Relaxed point defects in CdIn2GeN4 (I-42m)

Each is one defect in a periodic cell, named by the atoms that it adds and removes. Nearby atoms may have rearranged, and its site needn't be the most stable one. Unless it was free, the lattice is the bulk crystal's, which may come from another functional.

Co in place of one Cd atom (Cd7CoGe8In16N32, atomic moments summing to 2.8 μB), loosely relaxed in r2SCAN:
64
Lattice="-9.9397 0 0 0 -9.9397 0 -4.9699 -4.9699 9.2714" pbc="T T T"
Cd -4.969 -9.94 0.002
Ge -7.492 -7.491 0.013
Cd -9.94 -4.97 0.002
Cd -4.969 -4.97 0
Ge -2.45 -2.449 0.014
N -1.299 -8.639 0.984
N -8.643 -1.296 0.979
N -6.382 -8.54 1.103
N -8.54 -6.383 1.103
N -3.526 -6.414 1.093
N -1.399 -3.557 1.104
N -6.414 -3.525 1.092
N -3.556 -1.399 1.103
In -7.489 -9.945 2.293
In -2.451 -9.933 2.295
In -9.945 -7.488 2.295
In -4.964 -7.467 2.309
In -7.467 -4.964 2.308
In -2.473 -4.975 2.309
In -4.975 -2.472 2.308
In -9.934 -2.45 2.294
N -11.015 -11.016 3.549
N -6.064 -11.007 3.525
N -8.862 -8.865 3.549
N -3.873 -8.872 3.526
N -11.008 -6.066 3.525
N -6.046 -6.047 3.509
N -8.872 -3.875 3.526
N -3.893 -3.894 3.51
Cd -7.458 -12.421 4.649
Ge -4.971 -9.939 4.63
Cd -12.42 -7.459 4.649
Cd -7.451 -7.451 4.625
Ge -9.941 -4.969 4.629
Ge -4.971 -4.969 4.612
Cd -2.488 -2.489 4.626
Ge -9.94 -9.939 4.651
N -3.902 -11.031 5.739
N -6.034 -8.845 5.739
N -8.847 -6.036 5.738
N -3.895 -6.044 5.715
N -11.033 -3.904 5.739
N -6.044 -3.895 5.716
N -8.864 -11.014 5.756
N -11.013 -8.865 5.757
In -4.965 -12.456 6.97
In -9.945 -12.437 6.957
In -12.437 -9.943 6.958
In -7.441 -9.934 6.957
In -9.935 -7.441 6.958
In -4.975 -7.42 6.971
In -12.457 -4.965 6.97
In -7.422 -4.975 6.97
N -8.528 -13.513 8.163
N -11.382 -11.383 8.173
N -6.367 -11.352 8.163
N -13.512 -8.528 8.163
N -8.496 -8.498 8.172
N -11.351 -6.368 8.164
N -13.61 -13.612 8.28
N -6.268 -6.269 8.282
Ge -7.42 -12.46 9.251
Ge -12.463 -7.417 9.251
Co -4.971 -4.969 9.267

Co in place of one Cd atom (Cd7CoGe8In16N32, charge +2, atomic moments summing to 2.8 μB), loosely relaxed in r2SCAN:
64
Lattice="-9.9397 0 0 0 -9.9397 0 -4.9699 -4.9699 9.2714" pbc="T T T"
Cd -4.968 -9.94 0.002
Cd 0 -4.972 0.002
Ge -7.497 -7.497 0.053
Ge -2.443 -2.444 0.053
N -1.239 -8.7 0.895
N -8.711 -1.228 0.9
N -6.383 -8.555 1.11
N -8.554 -6.387 1.112
N -3.497 -6.443 1.084
N -1.384 -3.556 1.11
N -6.442 -3.498 1.09
N -3.552 -1.385 1.112
In -7.487 -9.928 2.316
In -2.45 -9.948 2.314
In -9.93 -7.49 2.314
In -4.957 -7.472 2.307
In -7.471 -4.958 2.31
In -2.468 -4.983 2.307
In -9.95 -2.453 2.316
In -4.982 -2.468 2.31
N -6.071 -11.005 3.529
N -3.859 -8.868 3.524
N -11.011 -6.082 3.524
N -6.044 -6.048 3.491
N -8.874 -3.869 3.529
N -3.89 -3.894 3.492
N -11.009 -11.01 3.557
N -8.869 -8.87 3.558
Ge -4.965 -9.937 4.63
Cd -7.446 -7.447 4.613
Ge -9.942 -4.975 4.63
Ge -4.968 -4.971 4.591
Cd -2.492 -2.492 4.615
Cd -7.463 -12.416 4.661
Ge -9.942 -9.937 4.671
Cd -12.418 -7.462 4.668
N -3.898 -11.038 5.739
N -6.03 -8.83 5.738
N -8.84 -6.041 5.738
N -3.9 -6.038 5.712
N -11.047 -3.909 5.738
N -6.037 -3.902 5.705
N -8.867 -11.012 5.775
N -11.013 -8.865 5.779
In -4.978 -12.455 6.946
In -7.423 -4.962 6.946
In -9.956 -12.444 6.953
In -12.441 -9.948 6.963
In -7.435 -9.923 6.952
In -9.93 -7.437 6.962
In -4.959 -7.421 6.954
In -12.457 -4.981 6.954
N -8.527 -13.527 8.149
N -6.353 -11.352 8.149
N -11.412 -11.415 8.178
N -13.526 -8.524 8.161
N -8.464 -8.468 8.176
N -11.356 -6.354 8.162
N -13.676 -13.674 8.361
N -6.206 -6.204 8.362
Ge -7.417 -12.463 9.2
Ge -12.469 -7.412 9.219
Co -4.975 -14.904 9.265
Cd -9.941 -9.937 9.268

Co in place of one Cd atom (Cd7CoGe8In16N32, charge +3), relaxed in HSE06:
64
Lattice="-9.9397 0 0 0 -9.9397 0 -4.9699 -4.9699 9.2714" pbc="T T T"
Ge -7.515 -7.505 0.081
Ge -2.435 -2.425 0.08
N -1.16 -8.778 0.904
N -8.803 -1.134 0.887
N -6.397 -8.563 1.107
N -3.469 -6.469 1.079
N -8.572 -6.392 1.109
N -6.486 -3.452 1.081
N -1.376 -3.541 1.106
N -3.547 -1.366 1.108
In -2.455 -9.969 2.347
In -7.495 -9.894 2.349
In -9.909 -7.483 2.349
In -4.954 -7.472 2.297
In -2.466 -4.984 2.298
In -7.485 -4.942 2.294
In -4.996 -2.453 2.295
In -9.984 -2.443 2.347
N -6.076 -10.993 3.514
N -3.866 -8.869 3.517
N -11.009 -6.072 3.517
N -6.049 -6.038 3.454
N -8.886 -3.862 3.514
N -3.899 -3.888 3.455
N -11.015 -11.004 3.588
N -8.873 -8.863 3.59
Cd -7.485 -12.393 4.636
Ge -4.975 -9.932 4.625
Cd -12.409 -7.47 4.647
Cd -7.439 -7.423 4.62
Ge -9.947 -4.964 4.626
Ge -4.978 -4.96 4.555
Cd -2.514 -2.497 4.621
Ge -9.946 -9.932 4.699
N -3.914 -11.033 5.74
N -6.035 -8.826 5.738
N -8.845 -6.024 5.74
N -3.908 -6.031 5.668
N -11.052 -3.903 5.738
N -6.047 -3.891 5.663
N -8.872 -11.007 5.8
N -11.019 -8.86 5.801
In -5.017 -12.45 6.904
In -4.938 -7.413 6.907
In -12.465 -5 6.907
In -7.428 -4.921 6.905
In -9.965 -12.444 6.958
In -12.455 -9.95 6.961
In -7.435 -9.913 6.957
In -9.928 -7.423 6.96
N -8.52 -13.53 8.148
N -6.347 -11.357 8.147
N -13.544 -8.506 8.149
N -11.372 -6.334 8.149
N -11.455 -11.444 8.172
N -8.436 -8.424 8.172
N -13.768 -13.757 8.354
N -6.122 -6.111 8.355
Ge -7.406 -12.471 9.178
Ge -12.488 -7.39 9.177
Cd -9.943 -14.903 9.266
Co -4.979 -14.899 9.257
Cd -9.943 -9.935 9.265
Cd -4.974 -9.936 9.266

Co in place of one Cd atom (Cd7CoGe8In16N32, charge +2, atomic moments summing to 2.9 μB), relaxed in HSE06:
64
Lattice="-9.9397 0 0 0 -9.9397 0 -4.9699 -4.9699 9.2714" pbc="T T T"
Ge -7.497 -7.495 0.029
Cd -9.938 -4.97 0.002
Ge -2.444 -2.442 0.029
Cd -4.969 -0.001 0.002
N -1.264 -8.676 0.958
N -8.679 -1.261 0.958
N -6.389 -8.548 1.107
N -8.55 -6.389 1.109
N -3.507 -6.433 1.092
N -1.391 -3.55 1.106
N -6.43 -3.509 1.09
N -3.55 -1.39 1.108
In -7.483 -9.934 2.315
In -2.452 -9.947 2.315
In -9.933 -7.488 2.315
In -4.963 -7.47 2.303
In -7.469 -4.961 2.302
In -2.469 -4.976 2.303
In -9.946 -2.456 2.315
In -4.978 -2.47 2.303
N -6.066 -11.007 3.522
N -3.871 -8.87 3.523
N -11.009 -6.068 3.523
N -6.048 -6.047 3.498
N -8.872 -3.873 3.522
N -3.891 -3.891 3.498
N -11.013 -11.014 3.561
N -8.865 -8.866 3.562
Cd -7.462 -12.418 4.647
Ge -4.972 -9.939 4.626
Cd -12.418 -7.461 4.646
Cd -7.446 -7.447 4.624
Ge -9.94 -4.967 4.626
Ge -4.968 -4.97 4.595
Cd -2.492 -2.493 4.625
Ge -9.937 -9.942 4.667
N -3.906 -11.031 5.742
N -6.034 -8.843 5.743
N -8.849 -6.034 5.742
N -3.898 -6.04 5.707
N -11.036 -3.906 5.744
N -6.04 -3.899 5.712
N -8.865 -11.014 5.773
N -11.017 -8.863 5.77
In -4.974 -12.454 6.95
In -4.962 -7.424 6.95
In -7.426 -4.964 6.949
In -9.947 -12.44 6.96
In -12.44 -9.947 6.961
In -7.439 -9.932 6.959
In -9.931 -7.439 6.961
In -12.455 -4.976 6.951
N -8.525 -13.523 8.162
N -11.402 -11.401 8.173
N -6.357 -11.354 8.162
N -13.523 -8.523 8.162
N -8.478 -8.477 8.173
N -11.356 -6.357 8.162
N -13.647 -13.647 8.307
N -6.232 -6.232 8.306
Ge -7.412 -12.468 9.23
Ge -12.464 -7.416 9.233
Cd -9.94 -9.939 9.268
Co -4.972 -4.967 9.267

Co in place of one Cd atom (Cd7CoGe8In16N32, charge +1, atomic moments summing to 3.7 μB), loosely relaxed in HSE06:
64
Lattice="-9.9397 0 0 0 -9.9397 0 -4.9699 -4.9699 9.2714" pbc="T T T"
Cd -4.969 -9.939 0.002
Ge -7.498 -7.495 0.033
Cd -9.939 -4.971 0.002
Cd -4.969 -4.97 0
Ge -2.444 -2.442 0.033
Co 0 0 -0.001
N -1.265 -8.675 0.955
N -8.677 -1.262 0.955
N -6.388 -8.548 1.105
N -8.548 -6.389 1.107
N -3.504 -6.436 1.093
N -1.392 -3.552 1.105
N -6.436 -3.504 1.09
N -3.551 -1.392 1.107
In -7.484 -9.929 2.316
In -2.456 -9.948 2.315
In -9.931 -7.484 2.315
In -4.963 -7.47 2.306
In -7.468 -4.962 2.306
In -2.469 -4.977 2.306
In -9.949 -2.456 2.316
In -4.977 -2.47 2.306
N -6.067 -11.007 3.523
N -3.87 -8.872 3.523
N -11.006 -6.07 3.522
N -6.043 -6.046 3.495
N -8.871 -3.873 3.524
N -3.892 -3.894 3.496
N -11.01 -11.011 3.556
N -8.868 -8.87 3.557
Ge -4.971 -9.938 4.628
Cd -7.448 -7.448 4.62
Ge -9.941 -4.969 4.628
Ge -4.97 -4.969 4.595
Cd -2.491 -2.491 4.622
Cd -7.461 -12.418 4.656
Ge -9.942 -9.938 4.666
Cd -12.418 -7.461 4.654
N -3.905 -11.032 5.74
N -6.033 -8.843 5.742
N -8.846 -6.035 5.739
N -3.9 -6.038 5.71
N -11.036 -3.907 5.742
N -6.037 -3.902 5.711
N -8.867 -11.012 5.771
N -11.013 -8.866 5.772
In -7.427 -4.961 6.95
In -4.978 -12.451 6.95
In -9.948 -12.44 6.96
In -12.44 -9.946 6.961
In -7.439 -9.931 6.96
In -9.933 -7.438 6.961
In -4.96 -7.425 6.951
In -12.453 -4.979 6.952
N -8.523 -13.521 8.158
N -11.402 -11.403 8.174
N -6.359 -11.356 8.159
N -13.52 -8.524 8.16
N -8.476 -8.477 8.173
N -11.355 -6.359 8.161
N -13.646 -13.647 8.309
N -6.232 -6.233 8.309
Ge -7.415 -12.465 9.227
Ge -12.469 -7.411 9.228

Co in place of one Cd atom (Cd7CoGe8In16N32, atomic moments summing to 2.8 μB), loosely relaxed in HSE06:
64
Lattice="-9.9397 0 0 0 -9.9397 0 -4.9699 -4.9699 9.2714" pbc="T T T"
Cd -4.969 -9.939 0.002
Ge -7.489 -7.484 0.007
Cd -9.939 -4.97 0.002
Cd -4.969 -4.97 0.002
Ge -2.453 -2.449 0.005
Co 0 0 0.001
N -1.316 -8.625 1
N -8.628 -1.313 1.001
N -6.386 -8.535 1.102
N -8.536 -6.385 1.105
N -3.526 -6.413 1.097
N -1.404 -3.554 1.101
N -6.414 -3.525 1.093
N -3.554 -1.404 1.104
In -7.484 -9.944 2.296
In -2.454 -9.936 2.297
In -9.945 -7.485 2.297
In -4.966 -7.465 2.31
In -7.464 -4.964 2.309
In -2.473 -4.974 2.31
In -9.937 -2.455 2.297
In -4.975 -2.475 2.31
N -11.015 -11.018 3.545
N -6.061 -11.008 3.523
N -8.862 -8.864 3.544
N -3.875 -8.872 3.522
N -11.006 -6.064 3.523
N -6.044 -6.046 3.511
N -8.871 -3.878 3.523
N -3.893 -3.895 3.511
Cd -7.457 -12.422 4.648
Ge -9.942 -9.937 4.643
Ge -4.972 -9.937 4.627
Cd -12.421 -7.458 4.647
Cd -7.451 -7.452 4.628
Ge -9.942 -4.967 4.627
Ge -4.971 -4.968 4.615
Cd -2.487 -2.488 4.629
N -3.906 -11.027 5.739
N -6.034 -8.85 5.742
N -8.852 -6.034 5.739
N -3.897 -6.042 5.72
N -11.029 -3.906 5.743
N -6.042 -3.898 5.724
N -8.869 -11.011 5.752
N -11.012 -8.868 5.756
In -4.962 -12.453 6.97
In -9.943 -12.436 6.957
In -12.437 -9.944 6.958
In -7.445 -9.935 6.957
In -9.935 -7.444 6.957
In -4.973 -7.425 6.97
In -12.455 -4.965 6.971
In -7.427 -4.976 6.969
N -8.526 -13.511 8.162
N -11.377 -11.379 8.17
N -6.368 -11.353 8.161
N -13.509 -8.528 8.162
N -8.5 -8.501 8.17
N -11.35 -6.37 8.162
N -13.596 -13.599 8.267
N -6.279 -6.282 8.264
Ge -7.423 -12.455 9.252
Ge -12.461 -7.418 9.251

Co in place of one Cd atom (Cd7CoGe8In16N32, charge -1, atomic moments summing to 2.2 μB), relaxed in HSE06:
64
Lattice="-9.9397 0 0 0 -9.9397 0 -4.9699 -4.9699 9.2714" pbc="T T T"
Co -9.939 -9.939 0.002
Ge -7.488 -7.487 0.01
Ge -2.451 -2.451 0.008
N -1.315 -8.625 1.002
N -8.625 -1.315 1
N -6.386 -8.539 1.105
N -8.539 -6.386 1.103
N -3.528 -6.412 1.092
N -1.401 -3.553 1.104
N -6.411 -3.528 1.095
N -3.554 -1.4 1.102
In -7.486 -9.949 2.298
In -2.455 -9.933 2.298
In -9.947 -7.484 2.298
In -4.965 -7.461 2.307
In -7.465 -4.966 2.308
In -2.477 -4.975 2.307
In -9.931 -2.453 2.298
In -4.973 -2.474 2.308
N -11.013 -11.014 3.545
N -6.057 -11.005 3.524
N -8.865 -8.866 3.544
N -3.88 -8.872 3.522
N -11.007 -6.059 3.522
N -6.043 -6.043 3.512
N -8.873 -3.881 3.524
N -3.896 -3.896 3.513
Cd -7.457 -12.422 4.641
Ge -9.94 -9.939 4.647
Ge -4.968 -9.939 4.632
Cd -12.422 -7.458 4.64
Cd -7.452 -7.452 4.627
Ge -9.94 -4.971 4.632
Ge -4.969 -4.97 4.619
Cd -2.487 -2.487 4.627
N -3.902 -11.028 5.743
N -6.035 -8.85 5.739
N -8.852 -6.037 5.742
N -3.895 -6.044 5.722
N -11.03 -3.905 5.739
N -6.044 -3.896 5.72
N -8.866 -11.014 5.755
N -11.014 -8.866 5.752
In -4.962 -12.455 6.968
In -9.947 -12.435 6.957
In -12.433 -9.943 6.959
In -7.445 -9.932 6.957
In -9.936 -7.447 6.959
In -4.978 -7.425 6.968
In -12.455 -4.96 6.969
In -7.425 -4.977 6.967
N -8.524 -13.508 8.161
N -11.379 -11.38 8.173
N -6.371 -11.355 8.16
N -13.509 -8.523 8.162
N -8.499 -8.499 8.173
N -11.355 -6.371 8.162
N -13.594 -13.593 8.265
N -6.285 -6.285 8.262
Ge -7.422 -12.457 9.256
Cd -9.939 -9.939 9.27
Cd -4.97 -9.939 9.269
Ge -12.458 -7.421 9.257
Cd -9.94 -4.97 9.269

Cr in place of one Cd atom (Cd7CrGe8In16N32, charge +4), loosely relaxed in r2SCAN:
64
Lattice="-9.9397 0 0 0 -9.9397 0 -4.9699 -4.9699 9.2714" pbc="T T T"
Cd -9.939 -4.973 0
Cd -4.966 -0.001 0
Ge -7.489 -7.491 0.077
Ge -2.446 -2.448 0.076
N -1.115 -8.825 0.906
N -8.843 -1.097 0.886
N -6.396 -8.578 1.097
N -3.473 -6.465 1.086
N -8.578 -6.404 1.099
N -6.465 -3.474 1.088
N -1.361 -3.543 1.096
N -3.535 -1.361 1.099
In -4.954 -7.477 2.299
In -7.477 -4.958 2.298
In -2.461 -4.985 2.3
In -4.98 -2.462 2.298
In -2.46 -9.985 2.374
In -7.476 -9.885 2.378
In -9.892 -7.48 2.375
In -9.994 -2.465 2.379
N -6.066 -11.009 3.521
N -3.866 -8.871 3.521
N -11.009 -6.075 3.521
N -6.049 -6.054 3.462
N -8.871 -3.875 3.522
N -3.886 -3.892 3.463
N -11.013 -11.015 3.607
N -8.866 -8.868 3.608
Ge -4.971 -4.97 4.549
Cd -7.482 -12.397 4.641
Ge -4.968 -9.94 4.63
Cd -12.404 -7.476 4.642
Cd -7.431 -7.429 4.636
Ge -9.94 -4.973 4.631
Cd -2.512 -2.509 4.638
Ge -9.941 -9.94 4.713
N -3.901 -11.033 5.745
N -6.035 -8.84 5.74
N -8.845 -6.039 5.746
N -3.899 -6.041 5.663
N -11.038 -3.904 5.74
N -6.043 -3.896 5.654
N -8.862 -11.017 5.806
N -11.019 -8.86 5.804
In -5.019 -12.445 6.886
In -4.926 -7.431 6.891
In -12.447 -5.015 6.891
In -7.432 -4.923 6.888
In -9.954 -12.449 6.966
In -12.447 -9.953 6.969
In -7.43 -9.925 6.965
In -9.926 -7.431 6.969
N -8.509 -13.549 8.164
N -11.43 -11.431 8.183
N -6.331 -11.369 8.165
N -13.548 -8.509 8.168
N -8.447 -8.447 8.182
N -11.371 -6.332 8.17
N -13.794 -13.793 8.358
N -6.084 -6.083 8.368
Ge -7.421 -12.459 9.185
Ge -12.457 -7.424 9.185
Cr -4.97 -14.902 9.265
Cd -9.935 -9.942 9.268

Cr in place of one Cd atom (Cd7CrGe8In16N32, atomic moments summing to 3.3 μB), relaxed in r2SCAN:
64
Lattice="-9.9397 0 0 0 -9.9397 0 -4.9699 -4.9699 9.2714" pbc="T T T"
Ge -7.458 -7.454 0.02
Cd -9.939 -4.97 0.002
Cd -4.968 -4.971 0.007
Ge -2.485 -2.481 0.019
Cd -4.97 0 0.002
N -1.339 -8.602 0.944
N -8.6 -1.34 0.955
N -6.368 -8.527 1.108
N -8.527 -6.367 1.11
N -3.54 -6.398 1.101
N -1.412 -3.572 1.107
N -6.394 -3.546 1.098
N -3.573 -1.412 1.109
In -7.483 -9.95 2.272
In -2.456 -9.932 2.272
In -9.949 -7.484 2.272
In -4.961 -7.458 2.325
In -7.458 -4.959 2.326
In -2.48 -4.978 2.326
In -9.93 -2.457 2.273
In -4.98 -2.48 2.327
N -11.015 -11.017 3.522
N -6.071 -11.005 3.529
N -8.863 -8.865 3.522
N -3.865 -8.874 3.524
N -11.004 -6.075 3.525
N -6.042 -6.045 3.532
N -8.874 -3.869 3.528
N -3.894 -3.896 3.531
Ge -9.941 -9.938 4.625
Ge -4.969 -9.937 4.627
Cd -7.456 -7.456 4.619
Ge -9.941 -4.971 4.627
Ge -4.97 -4.968 4.637
Cd -2.484 -2.483 4.62
Cd -7.454 -12.426 4.657
Cd -12.426 -7.454 4.658
N -8.868 -11.011 5.736
N -3.905 -11.035 5.735
N -11.011 -8.868 5.737
N -6.03 -8.838 5.736
N -8.844 -6.035 5.736
N -3.896 -6.042 5.746
N -11.04 -3.91 5.735
N -6.043 -3.897 5.745
In -9.951 -12.431 6.939
In -12.43 -9.949 6.943
In -7.448 -9.928 6.939
In -9.93 -7.449 6.944
In -4.956 -12.451 6.989
In -4.98 -7.427 6.994
In -12.452 -4.957 6.994
In -7.429 -4.982 6.99
N -8.544 -13.502 8.154
N -11.358 -11.36 8.167
N -6.376 -11.337 8.153
N -13.5 -8.544 8.158
N -8.518 -8.521 8.167
N -11.336 -6.378 8.157
N -13.569 -13.569 8.316
N -6.31 -6.311 8.315
Ge -7.453 -12.426 9.236
Ge -12.43 -7.449 9.244
Cr -4.98 -14.9 9.268

Cr in place of one Cd atom (Cd7CrGe8In16N32, charge +1, atomic moments summing to 2.6 μB), loosely relaxed in r2SCAN:
64
Lattice="-9.9397 0 0 0 -9.9397 0 -4.9699 -4.9699 9.2714" pbc="T T T"
Ge -7.503 -7.501 0.037
Ge -2.438 -2.437 0.039
Cr -9.946 -9.934 0.057
N -1.291 -8.648 0.926
N -8.647 -1.291 0.938
N -6.385 -8.55 1.105
N -8.55 -6.386 1.106
N -3.53 -6.41 1.085
N -1.388 -3.554 1.107
N -6.405 -3.534 1.085
N -3.553 -1.389 1.107
In -7.476 -9.945 2.311
In -2.463 -9.934 2.311
In -9.944 -7.476 2.31
In -4.966 -7.463 2.306
In -7.464 -4.966 2.307
In -2.477 -4.974 2.306
In -9.932 -2.463 2.312
In -4.973 -2.477 2.307
N -11.012 -11.013 3.545
N -6.062 -11.012 3.526
N -8.866 -8.867 3.545
N -3.872 -8.866 3.523
N -11.013 -6.068 3.524
N -6.046 -6.048 3.505
N -8.868 -3.877 3.528
N -3.891 -3.894 3.506
Ge -4.969 -9.938 4.631
Cd -7.45 -7.449 4.62
Ge -9.941 -4.972 4.631
Ge -4.97 -4.97 4.604
Cd -2.49 -2.49 4.621
Cd -7.46 -12.419 4.657
Ge -9.941 -9.937 4.655
Cd -12.42 -7.46 4.657
N -3.905 -11.038 5.739
N -6.029 -8.835 5.738
N -8.841 -6.034 5.74
N -3.897 -6.043 5.712
N -11.044 -3.91 5.739
N -6.041 -3.897 5.711
N -8.867 -11.01 5.761
N -11.012 -8.866 5.763
In -9.955 -12.438 6.949
In -7.44 -9.923 6.95
In -4.979 -12.454 6.96
In -12.438 -9.951 6.955
In -9.928 -7.441 6.955
In -4.96 -7.422 6.965
In -12.457 -4.981 6.964
In -7.424 -4.96 6.96
N -8.536 -13.511 8.154
N -11.414 -11.417 8.166
N -6.368 -11.343 8.155
N -13.512 -8.536 8.16
N -8.462 -8.463 8.167
N -11.344 -6.369 8.161
N -13.674 -13.673 8.327
N -6.207 -6.205 8.328
Ge -7.44 -12.439 9.224
Ge -12.444 -7.437 9.232
Cd -9.938 -9.94 9.258
Cd -4.97 -9.941 9.27
Cd -9.939 -4.969 9.27

Cr in place of one Cd atom (Cd7CrGe8In16N32, charge +3, atomic moments summing to 0.9 μB), loosely relaxed in r2SCAN:
64
Lattice="-9.9397 0 0 0 -9.9397 0 -4.9699 -4.9699 9.2714" pbc="T T T"
Cd -9.935 -4.975 0.004
Cd -4.962 -0.004 0.005
Ge -7.501 -7.509 0.072
Ge -2.428 -2.437 0.073
N -1.156 -8.781 0.906
N -8.783 -1.154 0.894
N -6.392 -8.577 1.108
N -3.471 -6.468 1.084
N -8.568 -6.404 1.11
N -6.461 -3.476 1.085
N -1.36 -3.546 1.108
N -3.533 -1.369 1.11
In -4.949 -7.48 2.3
In -7.47 -4.959 2.299
In -2.458 -4.988 2.299
In -4.977 -2.468 2.299
In -2.453 -9.972 2.366
In -7.475 -9.909 2.368
In -9.904 -7.486 2.366
In -9.968 -2.462 2.368
N -6.06 -11.014 3.528
N -3.862 -8.871 3.53
N -11.007 -6.076 3.529
N -6.041 -6.055 3.47
N -8.864 -3.878 3.528
N -3.883 -3.897 3.471
N -11.004 -11.014 3.598
N -8.863 -8.873 3.598
Ge -4.964 -9.943 4.634
Cd -7.431 -7.437 4.628
Ge -9.934 -4.975 4.634
Ge -4.966 -4.973 4.564
Cd -2.5 -2.505 4.63
Cd -7.471 -12.407 4.655
Ge -9.937 -9.94 4.71
Cd -12.403 -7.475 4.659
N -3.894 -11.037 5.746
N -6.033 -8.843 5.742
N -8.839 -6.044 5.745
N -3.896 -6.041 5.68
N -11.033 -3.905 5.742
N -6.034 -3.902 5.674
N -8.858 -11.019 5.804
N -11.013 -8.863 5.805
In -4.997 -12.453 6.905
In -4.937 -7.43 6.908
In -12.446 -5.001 6.909
In -7.423 -4.942 6.905
In -9.948 -12.45 6.973
In -12.442 -9.951 6.975
In -7.427 -9.929 6.973
In -9.924 -7.434 6.976
N -8.507 -13.549 8.161
N -11.428 -11.433 8.187
N -6.33 -11.372 8.162
N -13.542 -8.512 8.165
N -8.442 -8.448 8.187
N -11.365 -6.337 8.166
N -13.744 -13.752 8.366
N -6.124 -6.132 8.368
Ge -7.399 -12.48 9.198
Ge -12.474 -7.405 9.199
Cd -9.933 -9.942 9.27
Cr -14.905 -4.97 9.269

Cr in place of one Cd atom (Cd15CrGe16In32N64, charge +2, atomic moments summing to 1.8 μB), relaxed in r2SCAN:
128
Lattice="0 -9.9397 -9.2714 -9.9397 0 -9.2714 9.9397 0 -9.2714" pbc="T T T"
In 2.461 -9.923 -25.458
In 0.016 -7.479 -25.459
N 1.077 -8.862 -24.228
Cd -2.489 -7.451 -23.126
Cd 2.497 -7.441 -23.14
N 3.906 -8.861 -22.059
N 1.079 -6.034 -22.059
N -1.08 -8.861 -22.046
In -4.981 -7.47 -20.861
In -2.469 -4.959 -20.861
In 2.49 -9.934 -20.841
In 0.005 -7.45 -20.841
In 4.975 -7.446 -20.844
In 2.493 -4.964 -20.844
N 6.401 -8.562 -19.653
N 1.378 -3.538 -19.652
N -3.576 -8.53 -19.639
N 1.416 -8.523 -19.629
N -1.41 -6.364 -19.639
N 3.582 -6.357 -19.61
Ge -2.493 -7.447 -18.555
Ge -7.511 -7.511 -18.497
Ge 2.491 -7.448 -18.532
Cd 0 -4.971 -18.536
Cd 4.97 -4.97 -18.492
Ge -2.429 -2.429 -18.497
N 8.747 -8.747 -17.598
N 1.192 -1.193 -17.597
N -1.42 -8.52 -17.453
N -3.582 -6.358 -17.473
N -6.403 -8.559 -17.431
N 3.573 -8.528 -17.443
N 6.477 -6.477 -17.425
N 1.411 -6.366 -17.443
N -1.382 -3.538 -17.431
N 3.463 -3.464 -17.424
In -2.491 -9.934 -16.241
In 4.982 -7.469 -16.224
In -4.976 -7.446 -16.237
In -0.006 -7.449 -16.241
In -2.495 -4.964 -16.236
In 2.469 -4.957 -16.224
In -0.018 -2.462 -16.187
In -2.462 -0.016 -16.187
N -3.904 -8.858 -15.023
N 1.081 -8.858 -15.036
N 6.069 -8.862 -14.996
N 8.863 -6.07 -14.996
N -6.05 -6.05 -15.007
N -1.082 -6.036 -15.023
N 3.902 -6.036 -15.031
N -3.891 -3.89 -15.007
N 1.076 -3.869 -14.995
N 6.036 -3.903 -15.031
N -1.079 -1.078 -14.957
N 3.87 -1.077 -14.996
Ge -4.971 -9.924 -13.909
Cd 2.488 -7.451 -13.948
Cd -2.499 -7.441 -13.932
Ge -9.924 -4.971 -13.909
Ge -4.97 -4.97 -13.907
Ge -0.016 -4.969 -13.909
Ge 4.969 -4.97 -13.909
Cd -2.499 -2.498 -13.869
Cd 2.488 -2.488 -13.855
Ge -4.969 -0.015 -13.909
Ge -0.001 0 -13.858
N -1.076 -8.864 -12.855
N 3.875 -8.864 -12.818
N 1.075 -6.067 -12.818
N -3.893 -6.047 -12.803
N 6.033 -6.034 -12.782
N -6.048 -3.892 -12.804
N -1.079 -3.906 -12.788
N 3.905 -3.906 -12.782
N 8.864 -3.874 -12.819
N -3.907 -1.079 -12.787
N 1.079 -1.079 -12.775
N 6.065 -1.076 -12.818
In -2.465 -9.924 -11.628
In -0.017 -7.475 -11.628
In -2.494 -4.976 -11.573
In 2.468 -4.981 -11.59
In -4.976 -2.494 -11.573
In -0.006 -2.49 -11.569
In 4.98 -2.469 -11.59
In -2.491 -0.006 -11.569
N 3.466 -6.473 -10.391
N -1.378 -6.401 -10.381
N 1.409 -3.576 -10.368
N 6.473 -3.467 -10.392
N -6.402 -1.378 -10.381
N -1.417 -1.417 -10.357
N 3.575 -1.41 -10.368
N -3.583 -3.583 -10.339
N 1.194 -8.744 -10.221
N 8.744 -1.195 -10.221
Ge -2.426 -7.514 -9.318
Cd -0.001 -4.969 -9.265
Cd 4.969 -4.97 -9.316
Ge -2.492 -2.492 -9.261
Ge 2.492 -2.493 -9.283
Ge -7.513 -2.427 -9.317
Cd -4.97 0 -9.265
Cd -0.001 0 -9.263
Cd 4.968 0 -9.265
N 1.381 -6.402 -8.16
N -1.413 -3.574 -8.171
N 3.581 -3.582 -8.201
N -3.574 -1.412 -8.172
N 1.419 -1.42 -8.182
N 6.402 -1.381 -8.16
In -2.471 -4.983 -6.952
In 2.493 -4.975 -6.965
In -4.983 -2.47 -6.952
In 0.005 -2.491 -6.97
In 4.975 -2.494 -6.965
In 2.49 -0.006 -6.97
N 1.081 -3.904 -5.752
N -1.082 -1.082 -5.765
N 3.904 -1.081 -5.752
Cd -2.489 -2.489 -4.677
Cd 2.498 -2.498 -4.661
Ge 0 0 -4.688
N 1.075 -1.076 -3.583
In 0.015 -2.465 -2.356
In 2.465 -0.016 -2.357
Cr 0.001 -0.001 -0.006
